Relaxed structures from a DFT study of Al on Ge's site next to C on Ge's site in Ge (Fd-3m); at the measured lattice

They can include metastable forms, forms that only their symmetry keeps from distorting, and reference structures, such as a clean host or a free molecule. Many lattices were held, and may come from another functional. Learned potentials proposed many of the starting structures, and made any amorphous part.

A supercell with the defect (1 Al, 1 C and 214 Ge atoms, charge -1), relaxed in r2SCAN:
216
Lattice="-16.9712 0.0001 0 -0.0001 16.9732 0 0 0 -16.9735" pbc="T T T"
Ge -10.604 0.71 -16.251
Ge -4.95 0.706 -16.265
Ge -7.779 3.536 -16.262
Ge -2.115 3.529 -16.258
Ge -16.258 6.355 -16.258
Ge -10.608 6.365 -16.265
Ge -4.952 6.363 -16.261
Ge -13.434 9.194 -16.262
Ge -7.786 9.2 -16.258
Ge -2.124 9.192 -16.262
Ge -16.266 12.021 -16.267
Ge -4.96 12.029 -16.258
Ge -13.443 14.844 -16.262
Ge -2.121 14.853 -16.262
Ge -16.22 0.7 -16.221
Ge -13.427 3.48 -16.208
Ge -10.615 12.067 -16.221
Ge -7.835 14.86 -16.208
Ge -6.361 2.115 -14.856
Ge -9.199 4.954 -14.856
Ge -14.851 10.608 -14.854
Ge -0.708 13.436 -14.854
Ge -12.007 2.051 -14.765
Ge -0.693 2.116 -14.843
Ge -14.841 4.939 -14.843
Ge -3.534 4.946 -14.846
Ge -12.021 7.778 -14.847
Ge -6.369 7.781 -14.846
Ge -0.704 7.776 -14.848
Ge -9.198 10.623 -14.843
Ge -3.539 10.612 -14.848
Ge -6.376 13.446 -14.843
Ge -12.028 13.502 -14.789
Ge -14.785 16.259 -14.789
Ge -9.263 16.28 -14.765
Ge -3.537 16.266 -14.847
Ge -7.79 0.737 -13.429
Ge -2.119 0.703 -13.432
Ge -16.206 3.479 -13.426
Ge -10.578 3.525 -13.429
Ge -4.957 3.531 -13.434
Ge -2.109 6.348 -13.432
Ge -13.428 6.354 -13.428
Ge -7.784 6.358 -13.434
Ge -16.261 9.194 -13.435
Ge -10.611 9.197 -13.432
Ge -4.966 9.206 -13.432
Ge -13.443 12.027 -13.443
Ge -2.122 12.026 -13.435
Ge -7.836 12.081 -13.426
Ge -16.261 14.845 -13.443
Ge -4.961 14.86 -13.428
Ge -13.243 0.485 -13.244
Ge -10.829 15.044 -13.245
C -12.052 16.235 -12.064
Ge -14.76 2.049 -12.006
Ge -9.285 2.029 -11.996
Ge -3.54 2.116 -12.021
Ge -12.02 4.927 -12.022
Ge -6.392 4.923 -12.016
Ge -0.675 4.919 -12.025
Ge -14.844 7.778 -12.024
Ge -9.198 7.776 -12.021
Ge -3.535 7.781 -12.023
Ge -12.02 10.622 -12.023
Ge -6.396 10.64 -12.025
Ge -0.68 10.635 -12.023
Ge -3.537 13.443 -12.024
Ge -14.784 13.503 -12.031
Ge -9.266 13.527 -12.006
Ge -6.388 16.267 -12.022
Ge -0.694 16.267 -12.023
Al -10.87 0.444 -10.866
Ge -13.24 15.047 -10.832
Ge -16.253 0.71 -10.604
Ge -4.965 0.702 -10.611
Ge -13.433 3.528 -10.576
Ge -7.834 3.481 -10.63
Ge -2.12 3.53 -10.61
Ge -10.612 6.35 -10.611
Ge -16.267 6.366 -10.609
Ge -4.963 6.352 -10.614
Ge -13.432 9.197 -10.611
Ge -7.785 9.195 -10.61
Ge -2.109 9.206 -10.613
Ge -10.605 12.034 -10.604
Ge -4.949 12.02 -10.609
Ge -16.22 12.067 -10.617
Ge -7.786 14.855 -10.576
Ge -2.119 14.855 -10.611
Ge -11.999 2.032 -9.292
Ge -12.002 13.529 -9.269
Ge -14.758 16.286 -9.269
Ge -9.283 16.289 -9.292
Ge -6.385 2.116 -9.2
Ge -0.702 2.122 -9.195
Ge -9.199 4.929 -9.2
Ge -3.539 4.947 -9.199
Ge -14.856 4.958 -9.2
Ge -12.019 7.777 -9.2
Ge -6.367 7.777 -9.199
Ge -0.706 7.786 -9.199
Ge -14.84 10.624 -9.201
Ge -9.192 10.613 -9.195
Ge -3.529 10.61 -9.199
Ge -6.357 13.431 -9.2
Ge -0.692 13.447 -9.201
Ge -3.539 16.269 -9.2
Ge -13.429 0.74 -7.789
Ge -7.834 0.681 -7.833
Ge -2.12 0.705 -7.784
Ge -16.263 3.537 -7.777
Ge -10.633 3.48 -7.833
Ge -4.961 3.526 -7.788
Ge -13.435 6.36 -7.782
Ge -7.789 6.354 -7.788
Ge -2.123 6.365 -7.782
Ge -16.257 9.202 -7.786
Ge -10.609 9.196 -7.784
Ge -4.95 9.192 -7.782
Ge -7.778 12.024 -7.777
Ge -2.114 12.03 -7.786
Ge -13.423 12.081 -7.836
Ge -16.206 14.865 -7.836
Ge -10.574 14.858 -7.789
Ge -4.955 14.852 -7.782
Ge -14.854 2.117 -6.362
Ge -9.199 2.116 -6.389
Ge -3.538 2.118 -6.37
Ge -12.014 4.923 -6.394
Ge -6.367 4.947 -6.37
Ge -0.707 4.951 -6.367
Ge -14.843 7.783 -6.37
Ge -9.196 7.777 -6.37
Ge -3.536 7.78 -6.367
Ge -12.021 10.642 -6.398
Ge -6.364 10.609 -6.367
Ge -0.703 10.613 -6.369
Ge -14.839 13.448 -6.38
Ge -9.197 13.433 -6.362
Ge -3.532 13.443 -6.37
Ge -12.018 16.269 -6.391
Ge -6.392 16.273 -6.394
Ge -0.674 16.267 -6.398
Ge -10.611 0.703 -4.964
Ge -4.963 0.7 -4.962
Ge -13.435 3.532 -4.955
Ge -7.789 3.526 -4.961
Ge -16.261 6.365 -4.95
Ge -10.614 6.352 -4.963
Ge -4.953 6.361 -4.952
Ge -13.431 9.208 -4.965
Ge -2.121 9.195 -4.952
Ge -16.256 12.031 -4.96
Ge -4.95 12.026 -4.95
Ge -13.426 14.861 -4.962
Ge -7.782 14.852 -4.955
Ge -2.108 14.857 -4.965
Ge -16.265 0.707 -4.949
Ge -2.123 3.532 -4.95
Ge -7.782 9.192 -4.95
Ge -10.607 12.022 -4.949
Ge -12.019 2.118 -3.541
Ge -6.368 2.118 -3.541
Ge -0.706 2.118 -3.532
Ge -14.844 4.948 -3.536
Ge -9.196 4.947 -3.541
Ge -3.536 4.949 -3.537
Ge -12.02 7.782 -3.536
Ge -6.366 7.779 -3.537
Ge -0.705 7.779 -3.538
Ge -14.844 10.613 -3.542
Ge -9.197 10.61 -3.532
Ge -3.536 10.61 -3.538
Ge -12.02 13.444 -3.54
Ge -6.367 13.443 -3.536
Ge -0.702 13.443 -3.542
Ge -14.843 16.267 -3.54
Ge -9.197 16.269 -3.541
Ge -3.533 16.268 -3.536
Ge -13.431 0.703 -2.118
Ge -7.785 0.704 -2.118
Ge -2.11 0.703 -2.108
Ge -16.258 3.53 -2.114
Ge -10.61 3.53 -2.118
Ge -4.951 3.532 -2.122
Ge -13.431 6.35 -2.108
Ge -7.783 6.364 -2.122
Ge -2.121 6.362 -2.12
Ge -16.261 9.193 -2.123
Ge -10.612 9.206 -2.108
Ge -4.953 9.194 -2.12
Ge -13.434 12.027 -2.121
Ge -7.785 12.029 -2.114
Ge -2.123 12.026 -2.123
Ge -16.26 14.854 -2.121
Ge -10.611 14.856 -2.118
Ge -4.965 14.856 -2.107
Ge -14.84 2.116 -0.695
Ge -9.193 2.121 -0.704
Ge -3.531 2.117 -0.706
Ge -12.023 4.921 -0.677
Ge -6.365 4.949 -0.707
Ge -0.704 4.948 -0.705
Ge -14.845 7.777 -0.705
Ge -9.197 7.784 -0.706
Ge -3.536 7.779 -0.706
Ge -12.02 10.635 -0.682
Ge -6.367 10.611 -0.705
Ge -0.707 10.608 -0.709
Ge -14.85 13.437 -0.711
Ge -9.199 13.447 -0.695
Ge -3.538 13.442 -0.705
Ge -12.02 16.268 -0.695
Ge -6.394 16.265 -0.677
Ge -0.681 16.267 -0.682

A supercell with the defect (1 C and 215 Ge atoms), relaxed in r2SCAN:
216
Lattice="-16.9712 0.0001 0 -0.0001 16.9732 0 0 0 -16.9735" pbc="T T T"
Ge -1.919 9.397 -16.469
Ge -16.467 11.82 -16.467
Ge -16.269 0.701 -16.269
Ge -10.622 0.693 -16.27
Ge -4.947 0.703 -16.267
Ge -13.441 3.538 -16.267
Ge -7.766 3.549 -16.27
Ge -2.119 3.539 -16.268
Ge -16.262 6.369 -16.261
Ge -10.612 6.368 -16.267
Ge -4.9 6.415 -16.272
Ge -13.443 9.188 -16.26
Ge -7.776 9.196 -16.268
Ge -10.613 12.018 -16.269
Ge -4.946 12.025 -16.261
Ge -13.488 14.799 -16.27
Ge -7.777 14.846 -16.267
Ge -2.127 14.844 -16.26
Ge -12.024 2.12 -14.857
Ge -6.36 2.124 -14.857
Ge -0.707 2.121 -14.856
Ge -14.849 4.952 -14.851
Ge -9.19 4.954 -14.857
Ge -3.528 4.964 -14.859
Ge -12.022 7.779 -14.851
Ge -6.352 7.787 -14.859
Ge -0.696 7.855 -14.927
Ge -14.926 10.598 -14.927
Ge -9.193 10.609 -14.856
Ge -3.46 10.619 -14.927
Ge -12.033 13.43 -14.859
Ge -6.363 13.438 -14.851
Ge -0.718 13.361 -14.927
Ge -14.857 16.255 -14.859
Ge -9.195 16.263 -14.857
Ge -3.536 16.265 -14.851
Ge -2.115 6.415 -13.488
Ge -4.9 9.2 -13.488
Ge -13.489 12.016 -13.489
Ge -16.271 14.798 -13.489
Ge -13.443 0.699 -13.442
Ge -7.78 0.707 -13.44
Ge -2.121 0.703 -13.44
Ge -16.267 3.538 -13.44
Ge -10.608 3.534 -13.439
Ge -4.945 3.542 -13.442
Ge -13.437 6.363 -13.435
Ge -7.772 6.37 -13.442
Ge -16.262 9.189 -13.441
Ge -10.612 9.195 -13.44
Ge -7.777 12.02 -13.44
Ge -2.127 12.025 -13.441
Ge -10.616 14.844 -13.442
Ge -4.952 14.851 -13.435
Ge -0.708 4.981 -12.053
Ge -12.052 10.61 -12.054
Ge -6.334 10.608 -12.053
Ge -0.705 16.235 -12.053
Ge -14.854 2.12 -12.026
Ge -9.193 2.122 -12.024
Ge -3.531 2.124 -12.026
Ge -12.021 4.951 -12.023
Ge -6.361 4.953 -12.025
Ge -14.849 7.78 -12.024
Ge -9.19 7.784 -12.027
Ge -3.528 7.787 -12.035
Ge -0.707 10.608 -12.034
Ge -14.857 13.43 -12.036
Ge -9.195 13.433 -12.026
Ge -3.536 13.438 -12.024
Ge -12.024 16.264 -12.026
Ge -6.364 16.267 -12.023
Ge -16.27 0.692 -10.622
Ge -10.61 0.705 -10.608
Ge -4.948 0.707 -10.606
Ge -13.44 3.534 -10.607
Ge -7.779 3.536 -10.608
Ge -2.118 3.549 -10.621
Ge -16.267 6.368 -10.61
Ge -10.608 6.367 -10.606
Ge -4.945 6.37 -10.614
Ge -13.441 9.195 -10.61
Ge -7.766 9.198 -10.621
Ge -2.119 9.196 -10.611
Ge -16.269 12.018 -10.612
Ge -10.622 12.017 -10.622
Ge -4.947 12.019 -10.61
Ge -13.443 14.844 -10.615
Ge -7.78 14.847 -10.607
Ge -2.121 14.846 -10.61
Ge -12.022 2.122 -9.194
Ge -6.363 2.122 -9.194
Ge -0.706 2.122 -9.194
Ge -14.854 4.954 -9.192
Ge -9.193 4.952 -9.194
Ge -3.531 4.954 -9.196
Ge -12.024 7.784 -9.192
Ge -6.36 7.784 -9.196
Ge -0.707 7.784 -9.194
Ge -14.854 10.609 -9.194
Ge -9.192 10.609 -9.194
Ge -3.531 10.609 -9.194
Ge -12.024 13.433 -9.197
Ge -6.361 13.433 -9.192
Ge -0.707 13.433 -9.194
Ge -14.854 16.263 -9.197
Ge -9.193 16.265 -9.194
Ge -3.531 16.263 -9.192
Ge -13.44 0.707 -7.779
Ge -7.778 0.705 -7.777
Ge -2.118 0.693 -7.765
Ge -16.27 3.549 -7.764
Ge -10.61 3.536 -7.777
Ge -4.948 3.534 -7.779
Ge -13.443 6.37 -7.771
Ge -7.78 6.367 -7.779
Ge -2.12 6.368 -7.775
Ge -16.269 9.197 -7.773
Ge -10.622 9.198 -7.765
Ge -4.947 9.195 -7.775
Ge -13.441 12.02 -7.775
Ge -7.766 12.017 -7.764
Ge -2.119 12.018 -7.773
Ge -16.267 14.846 -7.775
Ge -10.608 14.847 -7.779
Ge -4.945 14.844 -7.771
Ge -14.854 2.125 -6.362
Ge -9.193 2.122 -6.364
Ge -3.531 2.12 -6.362
Ge -12.023 4.954 -6.363
Ge -6.364 4.951 -6.365
Ge -14.857 7.787 -6.354
Ge -9.195 7.784 -6.362
Ge -3.536 7.779 -6.364
Ge -0.707 10.609 -6.353
Ge -14.849 13.438 -6.364
Ge -9.19 13.433 -6.362
Ge -3.528 13.43 -6.354
Ge -12.021 16.267 -6.365
Ge -6.361 16.264 -6.363
Ge -0.705 4.981 -6.334
Ge -12.051 10.607 -6.336
Ge -6.334 10.61 -6.334
Ge -0.708 16.237 -6.336
Ge -16.267 0.703 -4.945
Ge -10.608 0.707 -4.946
Ge -4.945 0.699 -4.943
Ge -13.443 3.543 -4.943
Ge -7.78 3.534 -4.946
Ge -2.121 3.538 -4.945
Ge -16.271 6.417 -4.897
Ge -10.616 6.37 -4.943
Ge -4.952 6.363 -4.95
Ge -13.488 9.198 -4.898
Ge -7.777 9.195 -4.945
Ge -2.127 9.188 -4.943
Ge -16.261 12.025 -4.942
Ge -10.611 12.02 -4.945
Ge -4.898 12.016 -4.897
Ge -7.772 14.844 -4.943
Ge -2.118 14.799 -4.898
Ge -13.436 14.851 -4.95
Ge -12.024 2.125 -3.532
Ge -6.361 2.12 -3.531
Ge -0.707 2.122 -3.532
Ge -14.857 4.964 -3.529
Ge -9.195 4.954 -3.532
Ge -3.536 4.952 -3.536
Ge -12.033 7.787 -3.529
Ge -6.363 7.779 -3.536
Ge -0.718 7.855 -3.46
Ge -14.923 10.616 -3.463
Ge -9.193 10.609 -3.532
Ge -3.46 10.598 -3.46
Ge -12.022 13.438 -3.536
Ge -6.351 13.43 -3.529
Ge -0.699 13.364 -3.463
Ge -14.849 16.265 -3.536
Ge -9.19 16.263 -3.532
Ge -3.528 16.255 -3.529
Ge -13.441 0.703 -2.118
Ge -7.765 0.692 -2.116
Ge -2.119 0.701 -2.116
Ge -16.269 3.54 -2.117
Ge -10.623 3.549 -2.116
Ge -4.947 3.538 -2.118
Ge -13.489 6.417 -2.115
Ge -7.777 6.368 -2.118
Ge -2.127 6.369 -2.123
Ge -10.613 9.197 -2.117
Ge -4.946 9.189 -2.123
Ge -13.444 12.026 -2.124
Ge -7.775 12.018 -2.117
Ge -16.261 14.844 -2.124
Ge -10.611 14.846 -2.118
Ge -4.898 14.798 -2.115
Ge -16.467 9.395 -1.918
Ge -1.921 11.82 -1.918
Ge -14.854 2.122 -0.707
Ge -9.192 2.122 -0.708
Ge -3.531 2.122 -0.707
Ge -12.052 4.981 -0.709
Ge -6.334 4.981 -0.707
Ge -0.707 4.961 -0.707
Ge -9.193 7.784 -0.707
Ge -14.926 7.855 -0.696
Ge -3.46 7.855 -0.718
Ge -12.033 10.609 -0.707
Ge -6.354 10.608 -0.707
C -0.705 10.611 -0.71
Ge -14.923 13.364 -0.715
Ge -9.193 13.433 -0.707
Ge -3.46 13.362 -0.696
Ge -12.051 16.237 -0.706
Ge -6.334 16.235 -0.709
Ge -0.707 16.254 -0.707
